Relaxed structures from a DFT study of F on O's site in amorphous InGaZnO4 of low density (4.75 g/cm³)

They can include metastable forms and reference structures, such as a clean host or a free molecule. Learned potentials proposed many of the starting structures, and made any amorphous part.

A periodic cell (FGa24In24O95Zn24, charge +1), relaxed in r2SCAN:
168
Lattice="13.7055 0 0 0 13.7055 0 0 0 13.7055" pbc="T T T"
In 6.981 1.495 0.047
Zn 12.088 11.416 0.021
O 2.185 12.698 0.007
O 7.479 8.268 0.161
O 13.108 1.027 0.348
Zn 1.076 10.886 0.252
Ga 7.67 6.476 0.382
Ga 3.121 8.295 0.381
O 10.322 11.555 0.695
O 4.862 7.96 0.762
In 3.961 11.49 0.801
O 8.567 0.501 0.934
Ga 10.392 7.481 0.866
Zn 3.725 2.085 0.985
O 11.782 6.257 0.955
O 5.851 10.663 1.028
In 10.325 4.403 1.098
In 0.052 6.901 1.108
O 5.564 2.409 1.196
F 6.363 5.339 1.158
O 2.504 9.938 1.157
O 9.153 6.131 1.317
O 2.145 7.048 1.288
In 1.028 0.151 1.383
O 13.505 12.022 1.373
Ga 6.408 8.985 1.575
Zn 12.215 1.904 1.735
O 8.72 3.119 1.879
O 2.265 1.706 2.09
Zn 4.853 6.619 2.133
O 10.607 8.696 2.148
Zn 6.803 3.555 2.183
O 11.757 3.635 2.305
O 13.509 8.657 2.264
In 9.75 10.59 2.356
Ga 9.164 1.416 2.496
O 7.851 9.783 2.567
O 3.898 12.358 2.688
O 10.879 0.872 2.798
O 0.535 5.676 2.824
Zn 1.607 9.121 2.877
O 3.801 5.318 2.984
O 6.105 7.768 3.047
Ga 2.246 6.277 3.066
Ga 12.042 8.752 3.368
In 13.29 11.794 3.447
O 1.211 13.349 3.486
O 13.334 1.855 3.561
In 13.308 4.059 3.668
O 11.595 10.586 3.659
Ga 2.497 12.036 3.844
O 2.58 7.861 3.933
O 1.289 10.692 3.937
O 6.365 3.873 3.953
In 1.747 1.616 4.118
O 9.056 11.564 4.145
O 8.391 1.17 4.172
Zn 5.082 12.768 4.203
Ga 7.587 10.336 4.273
Ga 11.9 0.969 4.382
Zn 4.843 4.836 4.527
O 1.405 3.588 4.711
O 12.284 12.955 4.845
O 5.768 0.775 4.914
Ga 5.984 7.89 4.877
O 6.502 11.698 4.899
O 11.863 8.038 4.972
Zn 10.772 11.757 5.098
In 7.212 2.608 5.249
O 12.165 4.88 5.179
In 7.968 13.161 5.282
O 3.381 12.51 5.35
O 7.345 9.024 5.496
O 5.739 6.26 5.686
O 4.688 8.948 5.658
O 11.365 1.784 5.926
O 2.892 1.764 6.009
In 10.702 3.774 6.031
In 12.909 6.696 5.979
In 2.759 8.297 6.031
O 3.875 4.453 6.188
O 1.24 6.832 6.178
Ga 4.663 1.18 6.306
Ga 2.285 3.584 6.325
O 8.708 3.41 6.456
O 9.802 12.686 6.503
Zn 6.019 9.971 6.725
Ga 3.073 11.625 6.939
O 5.951 2.442 7.031
O 2.062 10.022 7.024
Ga 4.66 5.871 7.118
Zn 10.81 0.498 7.312
O 7.288 13.417 7.331
O 4.722 11.151 7.53
O 4.5 0.09 7.753
O 1.371 4.092 7.811
O 3.429 7.044 7.763
O 10.694 4.775 7.85
Zn 8.754 12.016 7.965
O 13.051 6.5 8.059
O 7.215 10.82 8.111
Ga 5.88 12.412 8.137
Zn 7.578 1.401 8.156
In 1.46 6.186 8.191
O 1.935 12.461 8.181
O 9.5 1.506 8.412
Zn 9.31 3.55 8.417
Ga 5.398 3.203 8.648
In 2.72 0.678 8.707
O 5.268 5.034 8.681
O 0.779 1.339 8.907
Ga 11.846 5.558 9.042
In 1.5 10.484 9.013
O 11.649 13.467 9.026
Zn 0.247 3.127 9.077
O 3.866 2.448 9.325
Zn 13.622 13.441 9.533
O 6.82 2.459 9.643
O 9.193 11.744 9.816
Zn 7.811 10.264 9.896
O 13.388 11.417 9.912
O 12.64 4.156 9.986
O 3.297 10.614 10.017
O 5.954 12.676 9.974
Zn 10.309 0.893 10.064
O 2.079 6.054 10.186
O 0.723 8.857 10.169
In 11.209 11.717 10.153
O 9.428 3.626 10.311
In 4.093 5.758 10.311
O 11.236 6.648 10.426
O 8.654 8.524 10.404
O 11.424 9.693 10.745
O 3.204 0.121 10.761
Zn 4.192 12.158 10.753
O 5.157 7.413 10.869
Ga 8.12 2.617 11.005
Ga 10.341 8.211 10.957
Zn 11.203 3.454 11.15
Ga 13.246 9.873 11.089
O 8.597 0.779 11.246
In 4.262 9.304 11.221
Ga 7.038 13.426 11.195
In 4.296 2.041 11.347
O 6.403 9.822 11.273
Zn 1.352 7.402 11.391
O 0.408 0.071 11.546
O 11.425 1.594 11.455
O 4.652 4.138 11.56
In 7.084 7.873 11.614
O 5.845 0.828 12.146
Ga 2.097 0.192 12.242
O 11.371 12.699 12.216
Zn 6.283 4.527 12.313
O 2.748 8.406 12.33
Ga 12.552 0.536 12.36
O 7.455 5.977 12.352
In 11.887 6.094 12.382
O 4.422 11.246 12.482
O 7.645 12.286 12.508
O 7.565 3.148 12.655
O 0.051 6.848 12.702
O 10.441 7.712 12.756
O 13.38 10.312 12.842
O 2.949 1.709 12.934
O 11.02 4.298 12.859
Zn 6.386 10.903 12.902
In 9.456 12.964 13.161

A periodic cell (FGa24In24O95Zn24, charge +1), relaxed in HSE06:
168
Lattice="13.7055 0 0 0 13.7055 0 0 0 13.7055" pbc="T T T"
In 6.98 1.502 0.033
Zn 12.084 11.419 0.034
O 2.181 12.719 0.009
O 7.469 8.27 0.158
Zn 1.078 10.918 0.24
O 13.106 1.026 0.364
Ga 7.682 6.488 0.375
Ga 3.124 8.301 0.377
O 10.313 11.53 0.72
O 4.859 7.979 0.774
In 3.965 11.476 0.804
O 8.557 0.509 0.92
Ga 10.414 7.484 0.874
Zn 3.718 2.105 0.979
O 11.796 6.265 0.958
O 5.853 10.667 1.03
In 10.335 4.411 1.102
In 0.066 6.88 1.114
O 2.5 9.944 1.136
O 5.571 2.406 1.184
F 6.384 5.353 1.162
O 9.169 6.134 1.294
O 2.148 7.073 1.302
In 1.028 0.157 1.382
O 13.503 12.034 1.379
Ga 6.413 8.993 1.578
Zn 12.221 1.917 1.754
O 8.731 3.117 1.869
O 2.26 1.708 2.084
Zn 4.865 6.636 2.135
Zn 6.808 3.554 2.179
O 10.607 8.679 2.176
O 11.765 3.657 2.302
O 13.503 8.609 2.292
In 9.762 10.565 2.382
Ga 9.155 1.417 2.493
O 7.855 9.791 2.568
O 3.89 12.364 2.669
O 10.871 0.897 2.807
O 0.565 5.634 2.789
Zn 1.599 9.119 2.876
O 3.813 5.341 2.99
Ga 2.251 6.279 3.066
O 6.101 7.792 3.06
Ga 12.044 8.739 3.393
In 13.294 11.804 3.442
O 1.209 13.369 3.478
O 13.32 1.875 3.573
In 13.291 4.081 3.681
O 11.622 10.578 3.661
Ga 2.494 12.057 3.83
O 1.29 10.713 3.905
O 6.38 3.858 3.953
O 2.551 7.855 3.953
In 1.732 1.641 4.099
O 8.37 1.148 4.161
O 9.082 11.526 4.167
Zn 5.083 12.789 4.186
Ga 7.584 10.335 4.274
Ga 11.897 0.976 4.387
Zn 4.864 4.831 4.523
O 1.377 3.594 4.713
O 6.528 11.731 4.843
O 12.282 12.959 4.826
O 5.742 0.802 4.899
Ga 5.986 7.882 4.89
O 11.847 8.043 5.002
Zn 10.796 11.733 5.117
In 7.204 2.59 5.244
O 12.145 4.894 5.186
O 3.381 12.495 5.337
In 8 13.142 5.274
O 7.333 9.033 5.499
O 5.756 6.251 5.694
O 4.683 8.906 5.692
O 11.363 1.795 5.927
O 2.886 1.778 5.962
In 10.694 3.778 6.037
In 12.872 6.706 6.019
In 2.743 8.291 6.04
O 3.862 4.462 6.166
O 1.193 6.872 6.205
Ga 4.645 1.19 6.292
Ga 2.281 3.586 6.307
O 8.708 3.393 6.434
O 9.808 12.68 6.505
Zn 6.007 9.932 6.762
Ga 3.075 11.622 6.927
O 5.939 2.441 7.021
O 2.068 10.02 7.031
Ga 4.654 5.863 7.106
Zn 10.803 0.504 7.318
O 7.29 13.408 7.313
O 4.73 11.168 7.506
O 4.488 0.098 7.736
O 3.412 7.025 7.736
O 1.381 4.094 7.799
O 10.681 4.787 7.845
Zn 8.75 11.993 7.959
Zn 7.584 1.396 8.138
O 13.044 6.481 8.08
O 7.207 10.811 8.121
Ga 5.878 12.419 8.127
In 1.454 6.178 8.183
O 1.954 12.447 8.186
O 9.503 1.518 8.411
Zn 9.307 3.56 8.423
Ga 5.398 3.194 8.642
In 2.733 0.652 8.731
O 5.238 5.021 8.673
O 0.806 1.33 8.916
In 1.516 10.482 9.016
O 11.64 13.463 9.045
Zn 0.266 3.123 9.068
Ga 11.835 5.542 9.055
O 3.886 2.42 9.338
Zn 13.61 13.455 9.545
O 6.843 2.486 9.609
O 9.22 11.706 9.797
Zn 7.825 10.243 9.894
O 13.388 11.418 9.907
O 12.631 4.131 9.97
O 3.311 10.596 10.015
O 5.949 12.69 9.964
Zn 10.302 0.897 10.072
O 2.094 6.061 10.166
O 0.737 8.878 10.183
In 11.216 11.713 10.16
O 9.436 3.621 10.32
In 4.095 5.756 10.307
O 11.241 6.638 10.444
O 8.662 8.503 10.417
O 11.432 9.69 10.738
O 3.198 0.109 10.777
O 5.165 7.41 10.836
Zn 4.194 12.148 10.763
Ga 8.118 2.616 10.988
Ga 10.353 8.207 10.963
Ga 13.249 9.887 11.085
O 8.574 0.783 11.213
Zn 11.208 3.452 11.173
In 4.271 9.292 11.212
Ga 7.027 13.436 11.192
O 6.403 9.805 11.278
In 4.286 2.05 11.355
Zn 1.359 7.396 11.391
O 11.416 1.59 11.471
O 0.392 0.084 11.562
O 4.647 4.144 11.554
In 7.078 7.863 11.599
O 5.842 0.843 12.139
Ga 2.083 0.207 12.243
O 11.343 12.704 12.241
Zn 6.279 4.527 12.317
O 2.785 8.375 12.321
Ga 12.537 0.539 12.38
O 7.44 5.987 12.354
In 11.897 6.107 12.398
O 4.419 11.233 12.492
O 7.642 12.294 12.498
O 7.55 3.139 12.633
O 0.067 6.822 12.715
O 10.472 7.731 12.768
O 13.38 10.33 12.835
O 2.94 1.726 12.923
O 11.035 4.319 12.873
Zn 6.386 10.901 12.899
In 9.439 12.925 13.199

A periodic cell (FGa24In24O95Zn24, charge -1), relaxed in r2SCAN:
168
Lattice="13.7055 0 0 0 13.7055 0 0 0 13.7055" pbc="T T T"
Zn 1.078 10.883 0.226
O 7.642 8.098 0.276
O 12.919 0.968 0.383
In 6.766 1.508 0.398
Ga 3.203 8.279 0.398
Ga 7.745 6.255 0.484
Zn 3.145 2.722 0.647
O 10.287 11.522 0.621
O 4.629 3.843 0.675
O 4.943 7.846 0.697
Ga 10.402 7.477 0.786
In 3.979 11.522 0.777
O 11.91 6.372 0.917
O 8.668 0.537 0.964
In 10.873 4.439 1.034
O 5.82 10.544 1.028
In 0.158 6.933 1.148
O 2.539 9.948 1.112
O 9.371 5.966 1.178
In 0.944 0.202 1.28
O 13.511 12.012 1.343
O 2.229 7.056 1.36
Ga 6.466 8.89 1.574
O 12.728 3.747 1.712
F 6.635 5.353 1.665
O 2.107 1.831 1.945
Zn 12.074 1.921 1.875
O 10.133 2.844 2.11
Zn 5.756 3.21 2.074
Zn 4.921 6.487 2.068
O 10.611 8.688 2.09
O 13.547 8.774 2.156
In 9.759 10.599 2.317
Ga 9.428 1.21 2.533
O 7.873 9.764 2.562
O 3.922 12.354 2.67
Zn 1.607 9.238 2.847
O 11.088 0.453 2.96
O 0.522 5.997 3.125
O 6.053 7.773 3.067
O 3.794 5.441 3.161
Ga 2.294 6.455 3.226
Ga 12.078 8.787 3.269
In 13.254 11.867 3.414
O 1.23 13.414 3.387
In 13.481 4.092 3.577
O 11.592 10.609 3.596
O 13.316 1.897 3.761
Ga 2.484 12.093 3.799
O 6.071 3.539 3.869
O 1.255 10.78 3.921
In 1.769 1.659 4.019
O 2.637 8.093 3.961
O 9.079 11.544 4.145
O 8.491 1.109 4.154
Zn 5.116 12.672 4.197
Ga 7.638 10.287 4.281
Ga 12.007 0.856 4.547
O 1.575 3.648 4.611
Zn 4.874 4.809 4.597
O 5.874 0.652 4.945
Ga 6.056 7.84 4.888
O 11.985 8.037 4.869
O 6.525 11.613 4.924
O 12.181 4.808 5.048
Zn 10.793 11.765 5.095
O 12.425 12.844 5.059
In 7.264 2.555 5.153
O 3.401 12.483 5.311
In 7.952 13.132 5.299
O 7.431 8.966 5.5
O 5.852 6.193 5.699
In 13.06 6.62 5.746
O 4.793 8.848 5.769
O 2.963 1.745 5.907
O 11.357 1.728 6.015
In 10.73 3.733 5.98
O 1.377 6.744 6.082
In 2.822 8.311 6.064
Ga 4.722 1.144 6.287
O 8.714 3.44 6.34
Ga 2.357 3.552 6.278
O 3.944 4.42 6.274
O 9.772 12.629 6.525
Zn 6.086 9.91 6.778
Ga 3.104 11.617 6.909
O 6.004 2.398 7.018
O 2.088 10.012 7.024
Ga 4.739 5.875 7.133
Zn 10.73 0.46 7.359
O 7.287 13.337 7.385
O 4.74 11.12 7.508
O 4.494 0.047 7.722
O 1.367 4.036 7.726
O 10.66 4.743 7.804
O 3.474 7.022 7.76
O 13.094 6.432 7.869
Zn 8.725 11.936 7.993
In 1.498 6.125 8.123
O 1.954 12.444 8.13
Zn 7.495 1.338 8.223
O 7.192 10.729 8.196
Ga 5.864 12.37 8.19
O 9.416 1.519 8.39
Zn 9.268 3.533 8.394
Ga 5.382 3.186 8.627
In 2.7 0.658 8.658
O 5.348 5.022 8.668
O 0.742 1.303 8.834
Ga 11.873 5.569 8.912
Zn 0.215 3.09 8.987
In 1.518 10.513 9.007
O 11.558 13.49 9.07
O 3.825 2.412 9.227
Zn 13.531 13.475 9.536
O 6.716 2.389 9.698
O 9.178 11.628 9.825
O 12.624 4.151 9.865
O 13.375 11.434 9.865
Zn 7.807 10.164 9.982
O 3.315 10.615 10.027
O 5.932 12.697 10.017
Zn 10.178 0.945 10.092
O 2.113 6.073 10.123
O 0.741 8.885 10.157
In 11.176 11.732 10.18
O 9.298 3.602 10.314
In 4.145 5.744 10.29
O 11.329 6.695 10.309
O 8.604 8.387 10.481
O 3.142 0.1 10.717
O 11.42 9.684 10.677
O 5.179 7.431 10.785
Zn 4.172 12.178 10.786
Ga 10.344 8.192 10.9
Zn 11.138 3.517 11.049
Ga 13.235 9.896 11.048
Ga 7.96 2.68 11.127
In 4.32 9.31 11.212
O 8.517 0.812 11.259
In 4.269 2.023 11.288
Zn 1.457 7.444 11.341
Ga 6.937 13.497 11.309
O 11.362 1.66 11.417
O 4.628 4.08 11.403
O 6.449 9.729 11.397
O 0.292 0.097 11.514
In 7.047 7.732 11.765
Ga 1.994 0.224 12.161
O 11.318 12.73 12.182
O 5.72 0.818 12.279
In 12.07 6.207 12.27
O 2.825 8.412 12.343
Ga 12.453 0.598 12.358
O 4.46 11.265 12.485
O 7.627 12.292 12.523
O 7.073 5.822 12.566
O 2.68 1.854 12.7
O 11.176 4.446 12.698
O 0.212 6.908 12.714
O 10.575 7.741 12.689
O 7.364 3.073 12.782
O 13.374 10.373 12.788
Zn 5.825 4.34 12.878
Zn 6.42 10.9 12.95
In 9.423 13.034 13.165
O 2.156 12.744 13.648
Zn 12.075 11.465 13.703

A periodic cell (FGa24In24O95Zn24, charge -1), relaxed in HSE06:
168
Lattice="13.7055 0 0 0 13.7055 0 0 0 13.7055" pbc="T T T"
Zn 12.082 11.444 0.011
Zn 1.095 10.938 0.203
O 7.629 8.109 0.269
O 12.916 0.966 0.389
In 6.793 1.513 0.37
Ga 3.208 8.296 0.387
Ga 7.748 6.278 0.488
Zn 3.127 2.735 0.639
O 10.292 11.467 0.645
O 4.634 3.824 0.688
O 4.941 7.879 0.714
Ga 10.428 7.478 0.799
In 3.999 11.509 0.786
O 11.921 6.368 0.914
O 8.659 0.488 0.961
In 10.852 4.444 1.028
O 5.843 10.564 1.03
In 0.166 6.925 1.147
O 2.541 9.965 1.091
O 9.378 5.981 1.16
In 0.934 0.209 1.289
O 2.229 7.097 1.359
O 13.507 12.021 1.355
Ga 6.473 8.907 1.577
F 6.646 5.383 1.669
O 12.662 3.75 1.769
O 2.092 1.833 1.94
Zn 12.037 1.924 1.863
O 10.062 2.831 2.015
Zn 5.777 3.164 2.074
Zn 4.939 6.514 2.076
O 10.616 8.662 2.126
O 13.54 8.735 2.189
In 9.777 10.566 2.349
Ga 9.401 1.211 2.52
O 7.885 9.767 2.57
O 3.919 12.364 2.654
Zn 1.61 9.236 2.834
O 11.07 0.499 2.969
O 0.552 5.948 3.059
O 6.056 7.804 3.079
O 3.808 5.471 3.164
Ga 2.297 6.457 3.207
Ga 12.082 8.767 3.303
In 13.265 11.858 3.418
O 1.23 13.427 3.385
In 13.459 4.105 3.602
O 11.617 10.595 3.608
O 13.317 1.91 3.781
Ga 2.486 12.112 3.785
O 6.085 3.535 3.867
O 1.268 10.793 3.893
In 1.753 1.679 4.003
O 2.605 8.081 3.976
O 8.474 1.1 4.148
O 9.101 11.517 4.159
Zn 5.118 12.69 4.186
Ga 7.64 10.288 4.283
Ga 12.01 0.867 4.547
O 1.553 3.654 4.61
Zn 4.894 4.814 4.586
O 5.869 0.664 4.943
Ga 6.054 7.842 4.898
O 11.96 8.031 4.905
O 6.548 11.641 4.877
O 12.422 12.849 5.034
In 7.263 2.553 5.147
O 12.174 4.822 5.078
Zn 10.808 11.747 5.114
O 3.401 12.473 5.298
In 7.965 13.126 5.292
O 7.416 8.979 5.508
O 5.863 6.195 5.707
In 13.004 6.635 5.828
O 4.78 8.821 5.788
O 2.969 1.762 5.86
O 11.36 1.738 6.014
In 10.727 3.735 5.995
O 1.316 6.791 6.116
In 2.801 8.31 6.063
O 3.935 4.434 6.249
Ga 4.712 1.154 6.274
O 8.717 3.439 6.312
Ga 2.359 3.557 6.257
O 9.769 12.63 6.523
Zn 6.068 9.881 6.805
Ga 3.104 11.618 6.898
O 5.994 2.401 7.007
O 2.093 10.014 7.029
Ga 4.73 5.873 7.121
Zn 10.724 0.465 7.358
O 7.287 13.33 7.375
O 4.746 11.139 7.485
O 4.482 0.058 7.707
O 1.385 4.044 7.714
O 3.456 7.013 7.726
O 10.652 4.762 7.802
O 13.089 6.424 7.92
Zn 8.717 11.913 7.983
In 1.502 6.122 8.121
O 1.973 12.433 8.137
Zn 7.503 1.339 8.204
O 7.181 10.719 8.205
Ga 5.86 12.38 8.183
O 9.423 1.539 8.382
Zn 9.271 3.551 8.407
Ga 5.38 3.18 8.622
In 2.714 0.636 8.686
O 5.311 5.014 8.661
O 0.769 1.295 8.839
Ga 11.862 5.553 8.94
Zn 0.241 3.089 8.975
In 1.536 10.511 9.008
O 11.549 13.48 9.08
O 3.845 2.385 9.248
Zn 13.519 13.487 9.539
O 6.744 2.426 9.659
O 9.208 11.584 9.8
O 12.617 4.12 9.85
O 13.376 11.432 9.858
Zn 7.819 10.139 9.974
O 3.331 10.601 10.025
O 5.922 12.71 10.008
Zn 10.169 0.944 10.091
O 2.135 6.081 10.109
O 0.759 8.904 10.165
In 11.185 11.724 10.184
O 9.315 3.608 10.325
In 4.153 5.734 10.299
O 11.328 6.684 10.335
O 8.615 8.368 10.501
O 3.134 0.089 10.736
O 11.433 9.68 10.677
O 5.19 7.421 10.764
Zn 4.173 12.17 10.8
Ga 10.357 8.191 10.915
Ga 13.244 9.907 11.043
Ga 7.962 2.685 11.104
Zn 11.151 3.504 11.075
O 8.491 0.822 11.21
In 4.331 9.293 11.193
In 4.26 2.029 11.303
Zn 1.463 7.439 11.342
Ga 6.934 13.505 11.297
O 11.354 1.643 11.426
O 4.624 4.079 11.41
O 6.444 9.71 11.393
O 0.273 0.103 11.521
In 7.044 7.721 11.757
Ga 1.974 0.24 12.161
O 11.294 12.717 12.204
O 5.722 0.827 12.267
In 12.075 6.217 12.29
O 2.861 8.39 12.329
Ga 12.434 0.587 12.371
O 4.456 11.258 12.5
O 7.634 12.287 12.493
O 7.068 5.834 12.579
O 2.664 1.87 12.684
O 11.21 4.451 12.71
O 0.222 6.886 12.719
O 10.605 7.763 12.706
O 7.364 3.071 12.754
O 13.39 10.382 12.781
Zn 5.826 4.335 12.889
Zn 6.42 10.896 12.936
In 9.415 12.958 13.207
O 2.139 12.772 13.649
